Relaxed surfaces of PdTi11O24 (C222)

Miller indices refer to the conventional cell with roughly a = 5.4 Å, b = 16.1 Å, c = 9.6 Å. A slab's termination, or an adsorbate's site, needn't be the most stable one. Unless it was free, the lattice is the bulk crystal's, which may come from another functional.

A (131) slab with NH3 added as an adsorbate (3 H, 1 N, 72 O, 3 Pd and 33 Ti atoms), relaxed in r2SCAN+U with the first 36 atoms held:
112
Lattice="10.9559 0 0 -3.96 10.7025 0 0 0 24.1619" pbc="T T F"
O 0.6 4.276 6.074
O 1.908 0.637 6.202
O 7.403 0.711 6.227
O 6.058 4.274 6.232
O 4.743 7.808 6.236
O -0.77 7.869 6.21
O 10.213 1.74 6.826
O 3.387 5.306 6.846
O 8.879 5.312 6.82
O 7.538 8.864 6.844
O 4.733 1.737 6.85
Ti -0.88 3.725 6.947
O 2.088 8.878 6.857
Ti 0.379 0.128 7.02
Ti 5.885 0.133 7.032
Ti 4.547 3.682 7.036
Ti -2.266 7.264 7.019
Ti 3.205 7.292 7.04
Ti 3.012 1.086 7.644
O 2.704 2.968 7.573
O 8.218 3.036 7.619
O 1.345 6.634 7.595
O 6.87 6.584 7.643
O 0.087 10.155 7.607
O 5.553 10.162 7.634
Ti 8.507 1.13 7.68
Pd 1.7 4.681 7.709
Ti 7.185 4.668 7.683
Ti 0.333 8.249 7.673
Ti 5.854 8.24 7.687
O -0.042 4.037 8.519
O 1.263 0.46 8.553
O 6.74 0.457 8.565
O 5.407 4.013 8.57
O -1.393 7.588 8.557
O 4.077 7.599 8.577
O 3.338 1.209 9.642
O 8.818 1.236 9.671
O 2.065 4.845 9.733
O 7.498 4.786 9.668
O 0.713 8.353 9.692
O 6.181 8.365 9.669
Ti 1.717 0.635 10.512
Ti 7.161 0.584 10.535
Ti 0.401 4.199 10.545
Ti 5.813 4.196 10.528
Ti -0.961 7.744 10.543
Ti 4.507 7.754 10.533
O 0.671 2.277 10.576
O 6.125 2.255 10.581
O -0.656 5.833 10.586
O 4.812 5.833 10.633
O -1.977 9.396 10.581
O 3.487 9.399 10.625
O 9.563 3.534 11.105
O 8.231 7.093 11.13
O 6.92 10.673 11.124
Ti 9.855 1.614 11.177
O 4.057 3.564 11.187
Ti 8.524 5.165 11.182
O 2.773 7.111 11.22
Ti 1.68 8.709 11.233
Ti 7.215 8.762 11.173
O 1.443 10.618 11.174
Pd 4.38 1.606 11.265
Ti 3.042 5.191 11.319
O 2.676 0.979 12.113
O 8.198 1.004 12.067
O 1.359 4.564 12.105
O 6.88 4.554 12.061
O 0.074 8.127 12.093
O 5.556 8.149 12.061
O -0.661 1.8 13.134
O 8.976 5.341 13.143
O -3.291 8.902 13.135
O 4.83 1.789 13.167
O 3.462 5.309 13.256
O 2.05 8.898 13.284
Ti 5.95 8.21 14.046
Ti 8.578 1.202 14.081
O 7.558 2.808 14.123
Ti 7.256 4.72 14.083
O 6.218 6.337 14.087
O 4.965 9.95 14.133
Ti 3.077 1.122 14.162
O 2.064 2.788 14.187
Ti 1.783 4.719 14.175
O 0.742 6.34 14.208
O -0.594 9.924 14.211
Ti 0.488 8.286 14.258
Ti 0.231 2.123 14.649
Ti 5.709 2.127 14.664
Ti -1.093 5.675 14.656
Ti -2.418 9.222 14.658
Pd 3.218 9.31 14.748
O 6.85 0.568 14.849
Ti 4.395 5.648 14.84
O 4.215 7.601 14.785
O 1.34 0.491 14.872
O 0.017 4.058 14.886
O 5.544 4.055 14.885
O -1.302 7.622 14.916
O 4.208 1.563 15.544
O 9.673 1.572 15.514
O 8.331 5.141 15.522
O 7.027 8.616 15.511
O 2.849 5.095 15.63
O 1.563 8.68 15.636
H 6.048 6.745 16.803
N 5.277 6.085 16.888
H 5.634 5.252 17.342
H 4.575 6.499 17.492

A (131) slab with NH3 added as an adsorbate (3 H, 1 N, 72 O, 3 Pd and 33 Ti atoms), relaxed in r2SCAN+U with the first 36 atoms held:
112
Lattice="10.9559 0 0 -3.96 10.7025 0 0 0 24.1619" pbc="T T F"
O 0.6 4.276 6.074
O 1.908 0.637 6.202
O 7.403 0.711 6.227
O 6.058 4.274 6.232
O 4.743 7.808 6.236
O -0.77 7.869 6.21
O 10.213 1.74 6.826
O 3.387 5.306 6.846
O 8.879 5.312 6.82
O 7.538 8.864 6.844
O 4.733 1.737 6.85
Ti -0.88 3.725 6.947
O 2.088 8.878 6.857
Ti 0.379 0.128 7.02
Ti 5.885 0.133 7.032
Ti 4.547 3.682 7.036
Ti -2.266 7.264 7.019
Ti 3.205 7.292 7.04
Ti 3.012 1.086 7.644
O 2.704 2.968 7.573
O 8.218 3.036 7.619
O 1.345 6.634 7.595
O 6.87 6.584 7.643
O 0.087 10.155 7.607
O 5.553 10.162 7.634
Ti 8.507 1.13 7.68
Pd 1.7 4.681 7.709
Ti 7.185 4.668 7.683
Ti 0.333 8.249 7.673
Ti 5.854 8.24 7.687
O -0.042 4.037 8.519
O 1.263 0.46 8.553
O 6.74 0.457 8.565
O 5.407 4.013 8.57
O -1.393 7.588 8.557
O 4.077 7.599 8.577
O 3.343 1.213 9.65
O 8.827 1.231 9.666
O 2.066 4.843 9.714
O 7.503 4.778 9.669
O 0.706 8.354 9.712
O 6.178 8.379 9.674
Ti 1.721 0.639 10.516
Ti 7.159 0.575 10.528
Ti 5.825 4.197 10.533
Ti -0.896 7.759 10.524
Ti 4.478 7.765 10.499
O 0.674 2.277 10.573
O 6.135 2.261 10.582
Ti 0.376 4.197 10.555
O -0.653 5.83 10.579
O 4.81 5.836 10.608
O -1.976 9.4 10.583
O 3.503 9.402 10.642
O 9.571 3.538 11.117
O 8.218 7.088 11.11
Ti 9.86 1.607 11.171
O 4.064 3.566 11.183
Ti 3.042 5.192 11.246
Ti 8.522 5.193 11.181
O 2.774 7.112 11.214
Ti 7.254 8.745 11.157
O 1.449 10.622 11.169
O 6.931 10.67 11.152
Pd 4.392 1.612 11.27
Ti 1.686 8.72 11.394
O 2.688 0.991 12.118
O 8.203 1.021 12.06
O 1.372 4.58 12.101
O 6.879 4.577 12.07
O 0.029 8.104 12.111
O 5.561 8.118 12.066
O -0.647 1.805 13.13
O -1.966 5.377 13.143
O 4.856 1.801 13.18
O 3.491 5.307 13.204
O -3.272 8.847 13.169
O 2.101 8.906 13.263
Ti 5.869 8.216 13.936
Ti 8.583 1.184 14.06
O 7.57 2.814 14.102
Ti 7.295 4.723 14.101
O 6.262 6.363 14.127
O 4.973 9.945 14.059
Ti 3.093 1.169 14.156
O 2.083 2.804 14.187
Ti 1.776 4.733 14.164
O 0.781 6.372 14.231
O -0.589 9.931 14.195
Ti 0.606 8.33 14.281
Ti 0.234 2.123 14.645
Ti -2.326 9.235 14.629
Ti 5.738 2.135 14.689
Ti 4.403 5.629 14.7
Ti -1.07 5.718 14.65
O 4.26 7.572 14.812
O 1.366 0.503 14.86
O 6.897 0.603 14.938
O 0.041 4.078 14.859
O 5.572 4.08 14.913
O -1.292 7.652 14.944
Pd 3.302 9.33 14.969
O 4.221 1.574 15.546
O 9.693 1.559 15.509
O 8.391 5.122 15.522
O 2.908 5.117 15.584
O 6.976 8.772 15.59
O 1.576 8.703 15.725
H 6.33 9.174 16.21
N 4.314 9.566 16.675
H 4.166 10.553 16.901
H 3.727 9.058 17.34

A (131) slab with NH3 added as an adsorbate (3 H, 1 N, 72 O, 3 Pd and 33 Ti atoms), relaxed in r2SCAN+U with the first 36 atoms held:
112
Lattice="10.9559 0 0 -3.96 10.7025 0 0 0 24.1619" pbc="T T F"
O 0.6 4.276 6.074
O 1.908 0.637 6.202
O 7.403 0.711 6.227
O 6.058 4.274 6.232
O 4.743 7.808 6.236
O -0.77 7.869 6.21
O 10.213 1.74 6.826
O 3.387 5.306 6.846
O 8.879 5.312 6.82
O 7.538 8.864 6.844
O 4.733 1.737 6.85
Ti -0.88 3.725 6.947
O 2.088 8.878 6.857
Ti 0.379 0.128 7.02
Ti 5.885 0.133 7.032
Ti 4.547 3.682 7.036
Ti -2.266 7.264 7.019
Ti 3.205 7.292 7.04
Ti 3.012 1.086 7.644
O 2.704 2.968 7.573
O 8.218 3.036 7.619
O 1.345 6.634 7.595
O 6.87 6.584 7.643
O 0.087 10.155 7.607
O 5.553 10.162 7.634
Ti 8.507 1.13 7.68
Pd 1.7 4.681 7.709
Ti 7.185 4.668 7.683
Ti 0.333 8.249 7.673
Ti 5.854 8.24 7.687
O -0.042 4.037 8.519
O 1.263 0.46 8.553
O 6.74 0.457 8.565
O 5.407 4.013 8.57
O -1.393 7.588 8.557
O 4.077 7.599 8.577
O 3.342 1.205 9.647
O 8.823 1.233 9.664
O 2.061 4.846 9.712
O 7.5 4.779 9.67
O 0.715 8.358 9.722
O 6.178 8.374 9.665
Ti 1.72 0.627 10.514
Ti 7.154 0.575 10.524
Ti 5.82 4.194 10.532
Ti -0.917 7.76 10.535
Ti 4.501 7.766 10.528
O 0.672 2.275 10.573
O 6.125 2.256 10.58
Ti 0.376 4.196 10.554
O -0.654 5.835 10.587
O 4.806 5.831 10.61
O -1.972 9.397 10.583
O 3.499 9.405 10.644
O 9.568 3.539 11.112
O 8.225 7.089 11.109
O 6.924 10.669 11.134
Ti 9.863 1.609 11.163
O 4.056 3.564 11.178
Ti 3.038 5.193 11.244
Ti 8.518 5.188 11.184
O 2.773 7.113 11.216
Ti 7.227 8.744 11.165
O 1.449 10.62 11.191
Pd 4.382 1.61 11.269
Ti 1.688 8.714 11.351
O 2.681 0.981 12.118
O 8.196 1.028 12.054
O 1.367 4.568 12.097
O 6.875 4.568 12.07
O 0.053 8.119 12.118
O 5.572 8.116 12.057
O -0.662 1.8 13.129
O -1.979 5.366 13.145
O -3.274 8.871 13.134
O 4.833 1.813 13.175
O 3.472 5.313 13.2
O 2.123 8.89 13.309
Ti 8.563 1.175 14.032
Ti 5.952 8.232 14.029
O 4.932 9.93 14.048
O 7.557 2.805 14.121
Ti 7.28 4.723 14.105
O 6.237 6.349 14.122
Ti 3.084 1.127 14.16
O 2.059 2.787 14.187
Ti 1.762 4.707 14.166
O 0.764 6.351 14.221
O -0.57 9.933 14.224
Ti 0.554 8.317 14.276
Ti 0.218 2.108 14.648
Ti 5.709 2.144 14.679
Ti 4.384 5.636 14.691
Ti -1.08 5.708 14.652
Ti -2.401 9.216 14.653
O 1.347 0.492 14.859
O 6.859 0.581 14.888
O 0.024 4.06 14.877
O 5.553 4.081 14.912
O -1.286 7.635 14.928
O 4.259 7.576 14.871
Pd 3.245 9.304 14.914
O 9.666 1.516 15.507
O 8.371 5.121 15.525
O 7 8.714 15.509
O 4.212 1.572 15.55
O 2.894 5.102 15.582
O 1.548 8.678 15.724
H 5.163 9.241 16.612
N 4.225 9.642 16.683
H 4.315 10.647 16.816
H 3.695 9.217 17.435

A (131) slab (72 O, 3 Pd and 33 Ti atoms), relaxed in r2SCAN+U with the first 36 atoms held:
108
Lattice="10.9559 0 0 -3.96 10.7025 0 0 0 24.1619" pbc="T T F"
O 0.6 4.276 6.074
O 1.908 0.637 6.202
O 7.403 0.711 6.227
O 6.058 4.274 6.232
O 4.743 7.808 6.236
O -0.77 7.869 6.21
O 10.213 1.74 6.826
O 3.387 5.306 6.846
O 8.879 5.312 6.82
O 7.538 8.864 6.844
O 4.733 1.737 6.85
Ti -0.88 3.725 6.947
O 2.088 8.878 6.857
Ti 0.379 0.128 7.02
Ti 5.885 0.133 7.032
Ti 4.547 3.682 7.036
Ti -2.266 7.264 7.019
Ti 3.205 7.292 7.04
Ti 3.012 1.086 7.644
O 2.704 2.968 7.573
O 8.218 3.036 7.619
O 1.345 6.634 7.595
O 6.87 6.584 7.643
O 0.087 10.155 7.607
O 5.553 10.162 7.634
Ti 8.507 1.13 7.68
Pd 1.7 4.681 7.709
Ti 7.185 4.668 7.683
Ti 0.333 8.249 7.673
Ti 5.854 8.24 7.687
O -0.042 4.037 8.519
O 1.263 0.46 8.553
O 6.74 0.457 8.565
O 5.407 4.013 8.57
O -1.393 7.588 8.557
O 4.077 7.599 8.577
O 3.342 1.203 9.644
O 8.821 1.238 9.674
O 2.061 4.844 9.709
O 7.502 4.784 9.675
O 0.713 8.362 9.691
O 6.183 8.368 9.675
Ti 1.72 0.63 10.511
Ti 7.165 0.587 10.538
Ti 5.822 4.197 10.534
Ti -0.958 7.748 10.544
Ti 4.517 7.761 10.542
O 0.667 2.274 10.575
O 6.132 2.259 10.582
Ti 0.377 4.192 10.551
O -0.659 5.834 10.589
O 4.814 5.833 10.615
O -1.977 9.396 10.588
O 3.496 9.404 10.631
O 9.565 3.537 11.12
O 8.233 7.094 11.134
O 6.92 10.67 11.135
Ti 9.857 1.606 11.184
O 4.057 3.565 11.171
Ti 3.037 5.192 11.243
Ti 8.516 5.173 11.198
O 2.771 7.112 11.196
Ti 1.685 8.712 11.231
Ti 7.21 8.758 11.189
O 1.451 10.622 11.191
Pd 4.385 1.611 11.265
O 2.682 0.984 12.107
O 8.2 1.01 12.071
O 1.369 4.569 12.088
O 6.874 4.566 12.074
O 0.082 8.128 12.091
O 5.559 8.134 12.074
O -0.657 1.797 13.139
O -3.283 8.892 13.146
O 4.834 1.819 13.17
O 3.473 5.321 13.194
O -1.98 5.353 13.157
O 2.082 8.865 13.291
Ti 8.577 1.196 14.09
O 7.558 2.81 14.142
Ti 7.275 4.724 14.126
O 6.241 6.35 14.141
Ti 5.973 8.233 14.098
O 4.965 9.945 14.138
Ti 3.089 1.133 14.155
O 2.069 2.794 14.168
Ti 1.766 4.711 14.163
O 0.749 6.342 14.195
O -0.575 9.935 14.195
Ti 0.498 8.293 14.255
Ti 0.236 2.116 14.653
Ti 5.711 2.14 14.677
Ti 4.38 5.646 14.69
Ti -1.081 5.69 14.666
Ti -2.395 9.233 14.66
O 6.845 0.561 14.837
O 4.237 7.586 14.835
Pd 3.221 9.298 14.772
O 1.354 0.501 14.863
O 0.035 4.062 14.882
O 5.543 4.081 14.901
O -1.29 7.629 14.917
O 4.21 1.566 15.542
O 9.679 1.573 15.515
O 8.367 5.118 15.538
O 7.048 8.676 15.521
O 2.887 5.109 15.573
O 1.557 8.684 15.64
